Relaxed surfaces of ZrNiSb (Pnma)

Miller indices refer to the conventional cell with roughly a = 6.8 Å, b = 4.1 Å, c = 7.6 Å. A slab's termination, or an adsorbate's site, needn't be the most stable one. Unless it was free, the lattice is the bulk crystal's, which may come from another functional.

A (101) slab (8 Ni, 8 Sb and 8 Zr atoms), relaxed in r2SCAN:
24
Lattice="4.1537 0 0 0 10.1766 0 0 0 24.1796" pbc="T T F"
Sb 1.038 4.609 7.421
Ni 3.115 0.149 8.183
Sb 1.038 8.818 8.236
Zr 3.115 6.642 8.58
Zr 1.038 1.768 8.668
Ni 3.115 3.9 8.696
Zr 1.038 4.71 10.45
Ni 1.038 7.61 10.531
Zr 3.115 9.676 10.493
Sb 3.115 2.519 10.738
Ni 1.038 1.378 11.492
Sb 3.115 6.583 11.523
Ni 3.115 4.311 12.688
Sb 1.038 9.283 12.656
Sb 1.038 3.17 13.441
Ni 3.115 8.257 13.649
Zr 3.115 0.98 13.729
Zr 1.038 6.19 13.687
Ni 1.038 1.789 15.484
Zr 3.115 3.922 15.511
Zr 1.038 9.224 15.599
Sb 3.115 7.049 15.943
Ni 1.038 5.54 15.997
Sb 3.115 1.081 16.759

A (101) slab with C added as an adsorbate (1 C, 16 Ni, 16 Sb and 16 Zr atoms), relaxed in r2SCAN with the first 24 atoms held:
49
Lattice="8.3075 0 0 0 10.1766 0 0 0 24.1796" pbc="T T F"
Sb 1.038 4.609 6.171
Sb 5.192 4.609 6.171
Ni 3.115 0.149 6.933
Ni 7.269 0.149 6.933
Sb 1.038 8.818 6.986
Sb 5.192 8.818 6.986
Zr 3.115 6.642 7.33
Zr 7.269 6.642 7.33
Zr 1.038 1.768 7.418
Zr 5.192 1.768 7.418
Ni 3.115 3.9 7.446
Ni 7.269 3.9 7.446
Zr 1.038 4.71 9.2
Zr 5.192 4.71 9.2
Zr 3.115 9.676 9.243
Zr 7.269 9.676 9.243
Ni 1.038 7.61 9.281
Ni 5.192 7.61 9.281
Sb 3.115 2.519 9.488
Sb 7.269 2.519 9.488
Ni 1.038 1.378 10.242
Ni 5.192 1.378 10.242
Sb 3.115 6.583 10.273
Sb 7.269 6.583 10.273
Ni 3.108 4.301 11.445
Ni 7.276 4.301 11.445
Sb 1.038 9.299 11.404
Sb 5.192 9.306 11.405
Sb 1.038 3.162 12.184
Sb 5.192 3.177 12.222
Ni 3.119 8.232 12.348
Ni 7.265 8.232 12.348
Zr 5.192 6.22 12.447
Zr 1.038 6.258 12.41
Zr 3.104 0.995 12.483
Zr 7.28 0.995 12.484
Ni 5.192 1.81 14.28
Zr 5.192 9.183 14.33
Zr 1.038 9.259 14.323
Ni 1.039 2.091 14.446
Zr 3.139 3.948 14.356
Zr 7.246 3.949 14.355
Sb 3.098 7.106 14.686
Sb 7.286 7.106 14.686
Ni 1.038 5.72 14.818
Ni 5.192 5.738 14.788
C 1.038 3.91 15.016
Sb 3.126 0.997 15.474
Sb 7.258 0.999 15.474

A (101) slab (16 Ni, 16 Sb and 16 Zr atoms), relaxed in r2SCAN with the first 24 atoms held:
48
Lattice="8.3075 0 0 0 10.1766 0 0 0 24.1796" pbc="T T F"
Sb 1.038 4.609 6.171
Sb 5.192 4.609 6.171
Ni 3.115 0.149 6.933
Ni 7.269 0.149 6.933
Sb 1.038 8.818 6.986
Sb 5.192 8.818 6.986
Zr 3.115 6.642 7.33
Zr 7.269 6.642 7.33
Zr 1.038 1.768 7.418
Zr 5.192 1.768 7.418
Ni 3.115 3.9 7.446
Ni 7.269 3.9 7.446
Zr 1.038 4.71 9.2
Zr 5.192 4.71 9.2
Zr 3.115 9.676 9.243
Zr 7.269 9.676 9.243
Ni 1.038 7.61 9.281
Ni 5.192 7.61 9.281
Sb 3.115 2.519 9.488
Sb 7.269 2.519 9.488
Ni 1.038 1.378 10.242
Ni 5.192 1.378 10.242
Sb 3.115 6.583 10.273
Sb 7.269 6.583 10.273
Ni 3.114 4.307 11.421
Ni 7.271 4.307 11.421
Sb 1.038 9.281 11.396
Sb 5.192 9.315 11.429
Sb 5.192 3.162 12.116
Sb 1.038 3.227 12.256
Zr 5.192 6.213 12.446
Ni 3.122 8.258 12.398
Ni 7.262 8.258 12.398
Zr 3.042 1.013 12.469
Zr 7.342 1.013 12.469
Zr 1.038 6.227 12.451
Ni 5.192 1.729 14.149
Zr 3.315 3.925 14.275
Zr 7.07 3.925 14.274
Zr 1.038 9.368 14.332
Zr 5.192 9.192 14.371
Ni 1.039 2.367 14.545
Ni 1.038 5.117 14.696
Sb 2.981 7.03 14.686
Sb 7.403 7.03 14.686
Ni 5.192 5.815 14.798
Sb 3.103 1.097 15.468
Sb 7.281 1.098 15.468

A (101) slab with O added as an adsorbate (16 Ni, 1 O, 16 Sb and 16 Zr atoms), relaxed in r2SCAN with the first 24 atoms held:
49
Lattice="8.3075 0 0 0 10.1766 0 0 0 24.1796" pbc="T T F"
Sb 1.038 4.609 6.171
Sb 5.192 4.609 6.171
Ni 3.115 0.149 6.933
Ni 7.269 0.149 6.933
Sb 1.038 8.818 6.986
Sb 5.192 8.818 6.986
Zr 3.115 6.642 7.33
Zr 7.269 6.642 7.33
Zr 1.038 1.768 7.418
Zr 5.192 1.768 7.418
Ni 3.115 3.9 7.446
Ni 7.269 3.9 7.446
Zr 1.038 4.71 9.2
Zr 5.192 4.71 9.2
Zr 3.115 9.676 9.243
Zr 7.269 9.676 9.243
Ni 1.038 7.61 9.281
Ni 5.192 7.61 9.281
Sb 3.115 2.519 9.488
Sb 7.269 2.519 9.488
Ni 1.038 1.378 10.242
Ni 5.192 1.378 10.242
Sb 3.115 6.583 10.273
Sb 7.269 6.583 10.273
Ni 3.153 4.284 11.357
Ni 7.231 4.284 11.357
Sb 5.192 9.297 11.397
Sb 1.038 9.368 11.463
Sb 1.038 3.296 12.145
Zr 3.246 1.103 12.407
Zr 7.139 1.103 12.407
Zr 1.038 6.309 12.44
Zr 5.192 6.316 12.388
Ni 3.105 8.254 12.385
Ni 7.279 8.254 12.385
Sb 5.192 3.381 12.456
Ni 1.038 1.468 13.855
Zr 5.192 9.365 14.324
Zr 1.038 9.107 14.415
Zr 2.73 3.891 14.48
Zr 7.654 3.891 14.48
Ni 5.192 2.183 14.57
Ni 5.192 5.036 14.584
Sb 3.326 7.001 14.658
Sb 7.058 7.001 14.658
Ni 1.038 6.101 14.954
Sb 3.077 1.03 15.423
Sb 7.307 1.03 15.423
O 1.038 4.268 15.555
